Relaxed structures: Pm-3m ZrRu(110) on P6/mmm NdGa2(0001)

8 cells of ZrRu(110) on 8 of NdGa2(0001), with [1-11] along [5-4-10]; the film is strained by +4.6% and −1.0% in the plane and −1.7% along its normal. The learned potential PET-MAD placed the film on the substrate, for up to three pairs of terminations. DFT then relaxed up to 6 Å on each side of the interface, with the rest of the substrate held and the rest of the film rigid, and the same atoms of each slab alone.

The interface (48 Ga, 24 Nd, 40 Ru and 40 Zr atoms), relaxed in r2SCAN+rVV10:
152
Lattice="-2.116 10.9951 0 -10.58 -3.665 0 0 0 35.84" pbc="T T F"
Nd -10.578 -3.664 6.755
Nd -8.462 0.001 6.755
Nd -4.23 0.001 6.755
Nd -10.578 3.666 6.755
Nd -6.346 3.666 6.755
Nd -2.114 3.666 6.755
Nd -8.462 7.331 6.755
Nd -4.23 7.331 6.755
Ga -8.46 -2.446 8.709
Ga -10.576 -1.225 8.735
Ga -6.344 -1.225 8.735
Ga -10.576 1.219 8.709
Ga -6.345 1.219 8.709
Ga -2.112 1.219 8.709
Ga -8.46 2.44 8.735
Ga -4.228 2.44 8.735
Ga -8.46 4.884 8.709
Ga -4.229 4.884 8.709
Ga -10.576 6.105 8.735
Ga -6.344 6.105 8.735
Ga -2.112 6.105 8.735
Ga -6.345 8.549 8.709
Ga -2.112 8.549 8.709
Ga -4.228 9.77 8.735
Nd -8.456 0 11.057
Nd -4.223 0 11.057
Nd -10.572 3.665 11.057
Nd -6.34 3.665 11.057
Nd -2.107 3.665 11.057
Nd -12.688 7.33 11.057
Nd -8.456 7.33 11.057
Nd -4.223 7.33 11.057
Ga -8.464 -2.443 13.275
Ga -10.58 -1.222 13.275
Ga -6.348 -1.222 13.275
Ga -10.58 1.222 13.275
Ga -6.348 1.222 13.275
Ga -2.116 1.222 13.275
Ga -8.464 2.443 13.275
Ga -4.232 2.443 13.275
Ga -8.464 4.887 13.275
Ga -4.232 4.887 13.275
Ga -10.58 6.108 13.275
Ga -6.348 6.108 13.275
Ga -2.116 6.108 13.275
Ga -6.348 8.552 13.275
Ga -2.116 8.552 13.275
Ga -4.232 9.773 13.275
Nd -8.463 0.001 15.341
Nd -10.605 3.705 15.349
Nd -8.437 7.291 15.35
Nd -6.277 3.747 15.435
Nd -4.231 7.331 15.434
Nd -2.185 10.914 15.436
Nd -4.182 0.091 15.628
Nd -2.164 3.576 15.627
Ga -8.459 -2.54 16.881
Ga -8.468 2.543 16.881
Ga -6.455 -1.288 17.432
Ga -10.471 1.291 17.433
Ga -6.475 6.407 17.445
Ga -1.987 8.256 17.446
Ga -4.458 5.058 17.529
Ga -4.005 9.605 17.528
Ga -8.47 4.909 17.632
Ga -10.573 6.089 17.631
Ga -1.892 1.088 17.742
Ga -4.454 2.579 17.741
Ga -2.191 5.839 17.743
Ga -6.271 8.824 17.744
Ga -10.257 -1.185 17.781
Ga -6.67 1.187 17.782
Zr -4.231 7.332 19.551
Zr -9.037 2.777 19.717
Zr -10.007 8.223 19.717
Ru -8.464 0.003 19.762
Zr -6.561 4.939 19.81
Zr -1.902 9.726 19.81
Ru -2.695 -0.834 19.917
Zr -5.457 -0.442 19.887
Ru -11.851 3.24 19.9
Zr -0.891 4.111 19.887
Ru -3.653 4.503 19.918
Ru -7.192 7.76 19.9
Ru -0.327 1.382 19.959
Ru -6.021 2.288 19.958
Ru -9.522 5.5 19.982
Zr -3.174 1.834 20.075
Ru -6.744 -1.598 22.081
Zr -9.625 -1.143 22.083
Zr -7.302 1.148 22.083
Ru -10.184 1.603 22.081
Ru -7.809 3.876 22.11
Zr -10.709 4.371 22.101
Zr -2.53 5.791 22.077
Ru -5.41 6.182 22.065
Zr -8.335 6.629 22.101
Ru -11.235 7.124 22.109
Ru -3.054 8.483 22.065
Zr -5.933 8.873 22.077
Zr -1.438 0.198 22.181
Ru -4.378 0.671 22.18
Ru -1.97 2.998 22.18
Zr -4.909 3.471 22.181
Zr -7.935 -2.747 24.369
Ru -2.645 -0.914 24.369
Zr -5.554 -0.456 24.369
Ru -8.464 0.002 24.369
Ru -0.264 1.377 24.369
Zr -3.174 1.835 24.369
Ru -6.083 2.293 24.369
Zr -8.993 2.751 24.369
Zr -0.793 4.125 24.369
Ru -3.703 4.583 24.369
Zr -6.612 5.042 24.369
Ru -9.522 5.5 24.369
Ru -1.322 6.874 24.369
Zr -4.232 7.332 24.369
Ru -7.141 7.79 24.369
Zr -1.851 9.623 24.369
Ru -6.744 -1.603 26.657
Zr -9.648 -1.139 26.668
Zr -1.449 0.236 26.668
Ru -4.363 0.688 26.657
Zr -7.268 1.152 26.668
Ru -10.182 1.604 26.657
Ru -1.983 2.979 26.657
Zr -4.887 3.443 26.668
Ru -7.802 3.895 26.657
Zr -10.706 4.359 26.668
Zr -2.507 5.733 26.668
Ru -5.421 6.186 26.657
Zr -8.326 6.649 26.668
Ru -11.24 7.102 26.657
Ru -3.041 8.476 26.657
Zr -5.945 8.94 26.668
Ru -10.836 -2.289 28.706
Ru -8.456 0.001 28.706
Ru -6.075 2.292 28.706
Ru -11.895 3.208 28.706
Ru -3.695 4.582 28.706
Ru -9.514 5.499 28.706
Ru -7.133 7.789 28.706
Ru -4.753 10.08 28.706
Zr -7.929 -2.739 28.926
Zr -5.548 -0.448 28.926
Zr -11.367 0.468 28.926
Zr -3.168 1.843 28.926
Zr -8.987 2.759 28.926
Zr -6.607 5.049 28.926
Zr -12.425 5.966 28.926
Zr -4.226 7.34 28.926

The strained slab of Pm-3m ZrRu(110) alone (40 Ru and 40 Zr atoms), relaxed in r2SCAN+rVV10:
80
Lattice="-2.116 10.9951 0 -10.58 -3.665 0 0 0 22.4" pbc="T T F"
Zr -7.955 -2.744 6.673
Zr -5.576 -0.454 6.675
Zr -3.198 1.838 6.675
Zr -9.011 2.751 6.674
Zr -0.817 4.13 6.674
Zr -6.636 5.043 6.673
Zr -4.257 7.337 6.675
Zr -1.872 9.626 6.674
Ru -10.797 -2.338 6.871
Ru -8.42 -0.044 6.872
Ru -6.047 2.253 6.872
Ru -11.857 3.161 6.871
Ru -3.659 4.537 6.871
Ru -9.476 5.453 6.871
Ru -7.102 7.749 6.872
Ru -4.719 10.036 6.871
Ru -6.747 -1.605 8.943
Zr -9.659 -1.142 8.93
Zr -1.459 0.232 8.93
Ru -4.368 0.685 8.942
Zr -7.278 1.148 8.931
Ru -10.186 1.601 8.944
Ru -1.987 2.975 8.943
Zr -4.898 3.44 8.931
Ru -7.806 3.892 8.944
Zr -10.716 4.355 8.93
Zr -2.517 5.73 8.93
Ru -5.426 6.183 8.943
Zr -8.336 6.646 8.931
Ru -11.244 7.098 8.943
Ru -3.045 8.473 8.943
Zr -5.956 8.937 8.931
Zr -7.94 -2.747 11.203
Ru -2.65 -0.914 11.203
Zr -5.559 -0.456 11.203
Ru -8.469 0.002 11.203
Ru -0.269 1.377 11.203
Zr -3.179 1.835 11.203
Ru -6.088 2.293 11.203
Zr -8.998 2.751 11.203
Zr -0.798 4.125 11.203
Ru -3.708 4.584 11.203
Zr -6.617 5.042 11.203
Ru -9.527 5.5 11.203
Ru -1.327 6.874 11.203
Zr -4.237 7.332 11.203
Ru -7.146 7.79 11.203
Zr -1.856 9.623 11.203
Ru -6.749 -1.602 13.492
Zr -9.653 -1.139 13.503
Zr -1.454 0.236 13.503
Ru -4.368 0.688 13.492
Zr -7.273 1.152 13.503
Ru -10.187 1.604 13.492
Ru -1.988 2.979 13.492
Zr -4.893 3.443 13.503
Ru -7.807 3.895 13.492
Zr -10.711 4.359 13.503
Zr -2.512 5.733 13.503
Ru -5.426 6.186 13.492
Zr -8.331 6.65 13.503
Ru -11.245 7.102 13.492
Ru -3.046 8.476 13.492
Zr -5.95 8.94 13.503
Ru -10.842 -2.289 15.541
Ru -2.642 -0.915 15.541
Ru -8.461 0.001 15.541
Ru -6.081 2.292 15.541
Ru -11.9 3.208 15.541
Ru -3.7 4.582 15.541
Ru -9.519 5.499 15.541
Ru -7.139 7.789 15.541
Zr -7.934 -2.739 15.761
Zr -5.554 -0.448 15.761
Zr -11.373 0.468 15.761
Zr -3.173 1.843 15.761
Zr -8.992 2.759 15.761
Zr -6.612 5.05 15.761
Zr -12.431 5.966 15.761
Zr -4.231 7.34 15.761

The interface (48 Ga, 24 Nd, 40 Ru and 40 Zr atoms), relaxed in r2SCAN+rVV10:
152
Lattice="-2.116 10.9951 0 -10.58 -3.665 0 0 0 35.84" pbc="T T F"
Ga -8.461 -2.453 6.67
Ga -10.578 -1.232 6.67
Ga -6.346 -1.232 6.67
Ga -10.577 1.212 6.67
Ga -6.345 1.212 6.67
Ga -2.113 1.212 6.67
Ga -8.462 2.433 6.67
Ga -4.23 2.433 6.67
Ga -8.461 4.877 6.67
Ga -4.229 4.877 6.67
Ga -10.578 6.098 6.67
Ga -6.346 6.098 6.67
Ga -2.114 6.098 6.67
Ga -6.345 8.542 6.67
Ga -2.113 8.542 6.67
Ga -4.23 9.763 6.67
Nd -8.457 -0.002 8.619
Nd -4.225 -0.002 8.619
Nd -10.573 3.663 8.619
Nd -6.341 3.663 8.619
Nd -2.109 3.663 8.619
Nd -12.689 7.328 8.619
Nd -8.457 7.328 8.619
Nd -4.225 7.328 8.619
Ga -8.464 -2.443 10.846
Ga -10.58 -1.222 10.846
Ga -6.348 -1.222 10.846
Ga -10.58 1.222 10.846
Ga -6.348 1.222 10.846
Ga -2.116 1.222 10.846
Ga -8.464 2.443 10.846
Ga -4.232 2.443 10.846
Ga -8.464 4.887 10.846
Ga -4.232 4.887 10.846
Ga -10.58 6.108 10.846
Ga -6.348 6.108 10.846
Ga -2.116 6.108 10.846
Ga -6.348 8.552 10.846
Ga -2.116 8.552 10.846
Ga -4.232 9.773 10.846
Nd -4.231 -0.004 12.936
Nd -6.358 3.661 12.935
Nd -4.224 7.329 12.936
Nd -8.467 -0.004 12.969
Nd -10.578 3.661 13
Nd -2.095 3.669 12.953
Nd -12.692 7.33 12.971
Nd -8.483 7.321 12.954
Ga -10.565 -1.207 15.041
Ga -4.228 2.445 15.018
Ga -6.354 8.541 15.025
Ga -8.477 -2.471 15.061
Ga -6.339 1.176 15.075
Ga -8.46 4.846 15.087
Ga -4.242 4.901 15.098
Ga -6.342 6.084 15.105
Ga -2.122 6.14 15.097
Ga -4.24 9.809 15.075
Ga -6.358 -1.282 15.218
Ga -2.106 1.275 15.223
Ga -8.44 2.41 15.179
Ga -2.138 8.574 15.157
Ga -10.57 1.214 15.344
Ga -10.593 6.101 15.34
Nd -4.226 -0.002 17.114
Nd -6.187 3.509 17.19
Nd -4.402 7.476 17.197
Nd -10.574 3.656 17.341
Nd -2.278 3.878 17.268
Nd -8.297 7.094 17.283
Nd -8.337 -0.165 17.37
Nd -0.146 0.14 17.372
Ru -9.556 -1.883 19.949
Zr -10.211 0.871 19.927
Zr -5.321 5.452 19.905
Zr -11.014 6.351 19.924
Zr -6.645 -2.244 19.98
Ru -7.183 0.469 20.037
Zr -1.897 2.138 19.956
Ru -4.854 2.727 20.006
Zr -7.794 3.127 19.969
Ru -2.375 4.947 20.048
Ru -8.273 5.938 20.038
Zr -2.839 7.757 19.977
Ru -5.797 8.161 20.006
Ru -3.467 10.417 20.022
Zr -4.268 -0.06 20.116
Ru -10.612 3.61 20.148
Ru -5.473 -1.194 22.232
Zr -8.398 -0.729 22.192
Zr -0.141 0.618 22.184
Ru -3.057 1.081 22.227
Zr -6.021 1.572 22.21
Ru -8.902 1.999 22.232
Ru -0.699 3.364 22.216
Zr -3.629 3.825 22.172
Ru -6.514 4.299 22.209
Zr -9.408 4.772 22.24
Zr -1.237 6.111 22.243
Ru -4.136 6.586 22.21
Zr -7.019 7.056 22.174
Ru -9.951 7.519 22.217
Ru -1.747 8.884 22.231
Zr -4.627 9.313 22.207
Ru -9.556 -1.889 24.481
Zr -4.266 -0.056 24.481
Ru -7.176 0.402 24.481
Zr -10.085 0.86 24.481
Zr -1.886 2.235 24.481
Ru -4.795 2.693 24.481
Zr -7.705 3.151 24.481
Ru -10.614 3.609 24.481
Ru -2.415 4.983 24.481
Zr -5.324 5.442 24.481
Ru -8.234 5.9 24.481
Zr -11.143 6.358 24.481
Zr -2.944 7.732 24.481
Ru -5.853 8.19 24.481
Zr -8.763 8.648 24.481
Ru -3.473 10.481 24.481
Ru -5.456 -1.203 26.769
Zr -8.36 -0.739 26.78
Zr -0.161 0.636 26.78
Ru -3.075 1.088 26.769
Zr -5.98 1.552 26.78
Ru -8.894 2.004 26.769
Ru -0.695 3.379 26.769
Zr -3.599 3.842 26.78
Ru -6.514 4.295 26.769
Zr -9.418 4.759 26.78
Zr -1.219 6.133 26.78
Ru -4.133 6.585 26.769
Zr -7.038 7.049 26.78
Ru -9.952 7.502 26.769
Ru -1.753 8.876 26.769
Zr -4.657 9.34 26.78
Ru -9.549 -1.89 28.819
Ru -7.168 0.401 28.819
Ru -4.787 2.692 28.819
Ru -10.607 3.608 28.819
Ru -2.407 4.982 28.819
Ru -8.226 5.899 28.819
Ru -5.846 8.189 28.819
Ru -3.465 10.48 28.819
Zr -4.261 -0.048 29.038
Zr -10.08 0.868 29.038
Zr -1.88 2.242 29.038
Zr -7.699 3.159 29.038
Zr -5.319 5.449 29.038
Zr -11.138 6.366 29.038
Zr -2.938 7.74 29.038
Zr -8.757 8.656 29.038
